Relaxed structures: In0.4375Al0.5625As/Al0.75Ga0.25As0.4375Sb0.5625 on InAs0.375P0.625(001)

Each layer is strained to the substrate's lattice, and an alloy is one quasirandom cell.

Bulk In0.4375Al0.5625As, strained in its (001) plane (9 Al, 16 As and 7 In atoms), relaxed in r2SCAN+rVV10:
32
Lattice="8.4287 0 0 0 8.4287 0 0 0 11.4353" pbc="T T T"
Al 4.246 4.243 0.768
In 8.391 4.251 0.767
Al 4.248 8.395 0.778
In 8.394 8.392 0.77
As 2.212 4.324 2.145
As 2.203 8.32 2.172
As 6.207 4.214 2.259
As 6.223 8.428 2.284
In 2.158 2.122 3.601
Al 6.274 2.123 3.608
Al 2.155 6.306 3.592
Al 6.275 6.306 3.601
As 0 6.223 4.866
As 8.323 2.205 4.976
As 4.215 6.32 5.002
As 4.328 2.107 5.114
Al 4.242 4.245 6.385
Al 8.394 4.249 6.369
Al 4.246 8.396 6.387
In 8.391 8.395 6.376
As 2.213 0.002 7.745
As 2.112 4.215 7.657
As 6.308 4.326 7.77
As 6.207 8.323 7.859
In 2.168 2.13 9.265
In 6.266 2.129 9.265
In 2.166 6.301 9.262
Al 6.273 6.305 9.265
As 8.327 6.322 10.605
As 0.004 2.107 10.72
As 4.33 6.309 10.809
As 4.218 2.113 10.923

Bulk Al0.75Ga0.25As0.4375Sb0.5625, strained in its (001) plane (12 Al, 7 As, 4 Ga and 9 Sb atoms), relaxed in r2SCAN+rVV10:
32
Lattice="8.4287 0 0 0 8.4287 0 0 0 11.8127" pbc="T T T"
Al 0.105 4.225 0.642
Al 0.013 8.419 0.743
Al 4.087 4.236 0.826
Al 4.219 8.408 0.926
As 2.04 4.24 2.186
Sb 6.364 4.235 2.189
As 2.061 8.409 2.178
As 6.381 8.401 2.177
Al 2.077 2.106 3.491
Al 6.34 1.981 3.6
Ga 2.009 6.331 3.593
Ga 6.432 6.426 3.684
Sb 0.031 2.081 5.125
Sb 4.174 2.064 5.11
As 0.038 6.361 5.103
Sb 4.189 6.36 5.109
Ga 0.008 4.32 6.505
Al 4.216 4.215 6.639
Al 0.109 8.326 6.617
Al 4.083 8.424 6.761
Sb 2.051 4.231 8.146
Sb 6.388 4.234 8.148
Sb 6.367 8.411 8.147
As 2.038 8.412 8.155
Al 1.981 1.993 9.607
Al 1.993 6.435 9.625
Al 6.462 2.103 9.722
Ga 6.429 6.326 9.727
Sb 4.186 2.076 11.123
As 0.037 6.356 11.138
Sb 4.188 6.355 11.11
As 0.047 2.074 11.153

A superlattice of the two layers (32 Al, 35 As, 6 Ga, 10 In and 13 Sb atoms), relaxed in r2SCAN:
96
Lattice="8.4287 0 0 0 8.4287 0 0 0 34.8815" pbc="T T T"
Al 4.232 4.236 0.726
In 8.401 4.318 0.687
In 0.001 8.331 0.738
Al 4.212 8.403 0.804
As 2.202 4.329 2.12
As 6.218 4.231 2.201
As 2.19 8.317 2.21
As 6.24 8.414 2.248
In 2.139 2.137 3.6
Al 6.288 2.127 3.567
Al 2.157 6.293 3.599
Al 6.272 6.303 3.584
As 8.423 6.217 4.862
As 8.309 2.209 4.976
As 4.221 6.316 4.999
As 4.336 2.11 5.083
Al 4.246 4.24 6.378
Al 8.389 4.249 6.371
Al 4.248 8.402 6.376
In 8.388 8.394 6.377
As 2.217 0.006 7.746
As 2.115 4.214 7.655
As 6.305 4.326 7.771
As 6.202 8.324 7.864
In 2.172 2.135 9.277
In 6.266 2.135 9.273
In 2.17 6.3 9.271
Al 6.271 6.3 9.269
As 8.323 6.316 10.613
As 0.001 2.115 10.731
As 4.337 6.299 10.825
As 4.223 2.127 10.943
In 8.387 4.252 12.23
Al 4.257 8.396 12.212
In 8.376 8.393 12.207
Al 4.25 4.247 12.254
As 2.201 4.329 13.626
As 2.204 8.312 13.571
As 6.213 0.003 13.742
As 6.219 4.214 13.759
In 2.153 2.082 15.026
Al 2.141 6.346 15.04
Al 6.278 2.106 15.105
Al 6.284 6.326 15.087
As 0.016 6.343 16.373
As 8.356 2.092 16.464
As 4.193 6.342 16.453
As 4.29 2.096 16.582
Al 0.067 4.24 17.732
Al 4.133 4.262 17.817
Al 8.423 8.409 17.806
Al 4.218 8.388 17.878
As 2.075 4.241 19.182
As 2.082 8.409 19.179
As 6.347 8.38 19.208
Sb 6.342 4.253 19.273
Al 2.099 2.108 20.499
Al 6.32 1.968 20.629
Ga 2.032 6.33 20.61
Ga 6.416 6.437 20.75
Sb 0.037 2.078 22.126
As 0.052 6.366 22.127
Sb 4.169 2.06 22.157
Sb 4.181 6.364 22.174
Ga 0.014 4.316 23.527
Al 0.113 8.332 23.643
Al 4.216 4.21 23.689
Al 4.075 8.427 23.817
Sb 2.045 4.227 25.187
Sb 6.399 4.231 25.186
As 2.026 8.411 25.201
Sb 6.373 8.412 25.187
Al 1.975 1.991 26.652
Al 1.986 6.433 26.671
Al 6.471 2.102 26.769
Ga 6.439 6.325 26.772
Sb 4.186 6.355 28.148
As 0.052 2.07 28.21
Sb 4.184 2.073 28.154
As 0.042 6.355 28.203
Al 0.116 4.218 29.523
Al 0.017 8.422 29.629
Al 4.075 4.23 29.67
Al 4.217 8.41 29.777
Sb 6.347 4.218 31.024
As 6.365 8.409 31.046
As 2.058 4.232 31.076
As 2.079 8.411 31.064
Al 2.118 2.098 32.399
Al 6.306 1.993 32.474
Ga 2.035 6.335 32.494
Ga 6.411 6.403 32.515
As 0.004 6.348 33.907
Sb 0.018 2.089 33.951
Sb 4.228 6.348 34.019
Sb 4.192 2.078 34.066
